Relaxed point defects in Y3Au4Zn2 (Amm2)

Each is one defect in a periodic cell, named by the atoms that it adds and removes. Nearby atoms may have rearranged, and its site needn't be the most stable one. Unless it was free, the lattice is the bulk crystal's, which may come from another functional.

One Zn vacancy (Au24Y18Zn11), relaxed in r2SCAN:
53
Lattice="-7.6413 -6.424 3.8145 -7.6413 6.424 3.8145 7.6413 0 -15.258" pbc="T T T"
Au 5.71 0.004 -12.849
Y 3.821 -2.457 -12.375
Y 3.831 2.457 -12.364
Au 0.003 -0.001 -10.6
Au 3.792 0.002 -10.604
Zn -1.904 -1.659 -9.785
Zn 1.898 -1.678 -9.799
Zn -1.896 1.673 -9.773
Zn 1.9 1.664 -9.783
Y 0.01 3.967 -8.564
Y 0.005 -3.979 -8.536
Y -3.815 0.005 -7.639
Y -0.019 0.002 -7.644
Au -5.738 -2.253 -7.106
Au -1.9 -2.265 -7.078
Au -5.726 2.254 -7.068
Au -1.916 2.27 -7.068
Zn -1.909 -4.786 -5.984
Zn -1.933 4.771 -5.965
Au -5.734 -0.002 -5.206
Au -1.904 0.002 -5.216
Au 1.914 0.014 -5.184
Y -3.839 -2.468 -4.753
Y -0.006 -2.426 -4.719
Y -3.841 2.436 -4.707
Y -0.001 2.459 -4.728
Y -3.81 -6.419 -3.832
Au -5.738 -4.186 -3.272
Au -5.731 4.207 -3.254
Au -7.624 -0.039 -2.98
Au -3.852 -0.045 -2.98
Au -0.006 0.025 -2.961
Zn -5.737 -1.679 -2.159
Zn -1.903 -1.65 -2.153
Zn -1.935 1.655 -2.157
Y -3.815 -3.964 -0.928
Y -3.819 3.997 -0.902
Y -7.642 0.007 -0.03
Y -3.829 0.017 -0.031
Au -9.562 -2.259 0.549
Au -5.725 -2.239 0.533
Au -9.545 2.259 0.533
Au -5.736 2.285 0.579
Zn -5.726 4.804 1.649
Zn -5.724 -4.746 1.664
Au -9.544 -0.001 2.412
Au -5.737 -0.006 2.4
Y -7.637 -2.459 2.881
Y -7.657 2.452 2.892
Y -7.639 -6.408 3.802
Au -9.553 -4.165 4.357
Au -9.554 4.182 4.354
Au -11.45 0.026 4.671
